Relaxed surfaces of K2SnTe3 (Cmce)

Miller indices refer to the conventional cell with roughly a = 23.3 Å, b = 8.7 Å, c = 8.8 Å. A slab's termination, or an adsorbate's site, needn't be the most stable one. Unless it was free, the lattice is the bulk crystal's, which may come from another functional.

A (001) slab (16 K, 8 Sn and 24 Te atoms), relaxed in r2SCAN:
48
Lattice="8.7305 0 0 -4.3652 11.6348 0 0 0 31.9499" pbc="T T F"
Te 7.011 3.437 7.799
Te 2.646 8.197 7.799
Te 1.379 0 7.917
K 4.401 5.546 9.322
K 0.035 6.089 9.322
Sn -0.09 1.952 9.372
Sn 4.275 9.683 9.372
K 4.39 1.789 9.497
K 0.025 9.846 9.497
Te 7.256 0 10.917
Te 1.647 3.458 10.907
Te -2.719 8.177 10.907
Te 5.988 3.488 12.172
Te 1.623 8.147 12.172
Te 2.939 0 12.353
K 0.035 1.821 13.761
Sn 4.4 1.965 13.816
K 0.021 5.444 13.762
K 4.386 6.191 13.762
Sn 0.035 9.67 13.816
K 4.4 9.814 13.761
Te 5.858 0 15.274
Te 2.769 3.492 15.412
Te -1.596 8.143 15.412
Te 7.134 3.492 16.538
Te 2.769 8.143 16.538
Te 1.493 0 16.676
Sn 0.035 1.965 18.134
Sn 4.4 9.67 18.134
K 4.4 1.821 18.188
K 4.386 5.444 18.187
K 0.021 6.191 18.187
K 0.035 9.814 18.188
Te 7.304 0 19.597
Te 1.623 3.488 19.777
Te -2.742 8.147 19.777
Te 2.89 0 21.033
Te 6.012 3.458 21.043
Te 1.647 8.177 21.043
K 0.025 1.789 22.453
K 4.39 9.846 22.453
Sn 4.275 1.952 22.578
K 0.035 5.546 22.628
K 4.401 6.089 22.628
Sn -0.09 9.683 22.578
Te 5.744 0 24.033
Te 2.646 3.437 24.151
Te -1.719 8.197 24.151

A (311) slab (24 K, 12 Sn and 36 Te atoms), relaxed in r2SCAN with the first 28 atoms held:
72
Lattice="12.3737 0 0 -3.1338 14.8825 0 0 0 30.0682" pbc="T T F"
Te 0.035 1.088 12.229
Te 2.091 5.237 12.617
Te 10.337 5.239 12.615
Te 0.019 9.388 13.002
Te 6.232 0.081 13.492
K 3.107 11.423 13.592
K 9.294 11.423 13.592
Sn 0.027 6.773 13.84
Sn 6.214 6.773 13.84
K 3.134 1.894 13.905
K 9.321 1.894 13.905
Te 6.224 3.951 14.229
Te 3.928 7.961 14.79
Te 8.499 7.963 14.788
Te -0.794 13.539 15.278
Te 7.008 13.537 15.281
Te 0.044 2.667 15.839
K 3.134 4.725 16.163
K 9.321 4.725 16.163
Sn -3.08 14.728 16.228
Sn 3.107 14.728 16.228
K 0.027 10.078 16.476
K 6.214 10.078 16.476
Te 0.035 6.537 16.576
Te 3.115 12.113 17.066
Te 4.177 1.381 17.451
Te 8.305 1.379 17.453
Te 6.232 5.53 17.839
Te 7.574 8.69 7.81
Te 6.413 13.254 8.308
Te 0.011 3.855 8.638
K -0.035 0.36 8.722
K 9.377 5.638 8.731
K 6.447 0.052 8.947
K 3.023 5.423 8.989
Te 0.025 7.616 9.086
Sn 7.233 10.863 9.301
Sn -0.065 10.135 10.033
Te 2.129 11.731 10.114
Te -2.328 11.805 10.054
Te 4.024 2.392 10.398
Te 8.519 2.553 10.424
Te 6.181 6.479 10.984
K 9.212 8.356 11.238
K 3.235 8.529 11.22
Sn 0.016 3.707 11.365
Sn 6.233 3.655 11.414
K 6.264 13.926 11.72
K -0.044 13.983 11.72
Te 6.272 10.396 11.859
Te 9.235 11.105 18.209
K 3.178 7.517 18.348
K 9.243 7.574 18.348
Sn 6.251 2.911 18.703
Sn 0.034 2.963 18.654
K -0.101 12.971 18.848
K 6.295 13.145 18.83
Te 0.086 0.139 19.085
Te 10.122 4.065 19.645
Te 2.243 4.226 19.67
Te 5.462 9.696 20.014
Te 1.005 9.769 19.954
Sn 3.199 11.365 20.035
Sn 8.274 10.637 20.768
Te 3.109 13.885 20.982
K 3.245 1.195 21.08
K -0.179 6.566 21.121
K 9.265 0.98 21.337
K 6.302 6.258 21.346
Te 6.256 2.763 21.43
Te 9.095 8.247 21.76
Te 7.933 12.81 22.258

A (100) slab (8 K, 4 Sn and 12 Te atoms), relaxed in r2SCAN:
24
Lattice="8.7305 0 0 0 8.7685 0 0 0 26.448" pbc="T T F"
K 0 0 8.152
K 4.365 4.384 8.152
Te 2.734 1.637 9.74
Te 7.099 2.747 9.74
Te 1.631 6.021 9.74
Te 5.997 7.131 9.74
Sn 4.365 0 11.228
Sn 0 4.384 11.228
K 0 0 11.514
K 4.365 4.384 11.514
Te 5.812 1.45 13.224
Te 1.447 2.934 13.224
Te 7.284 5.835 13.224
Te 2.919 7.318 13.224
K 0 0 14.934
K 4.365 4.384 14.934
Sn 4.365 0 15.22
Sn 0 4.384 15.22
Te 2.734 1.637 16.708
Te 7.099 2.747 16.708
Te 1.631 6.021 16.708
Te 5.997 7.131 16.708
K 0 0 18.296
K 4.365 4.384 18.296
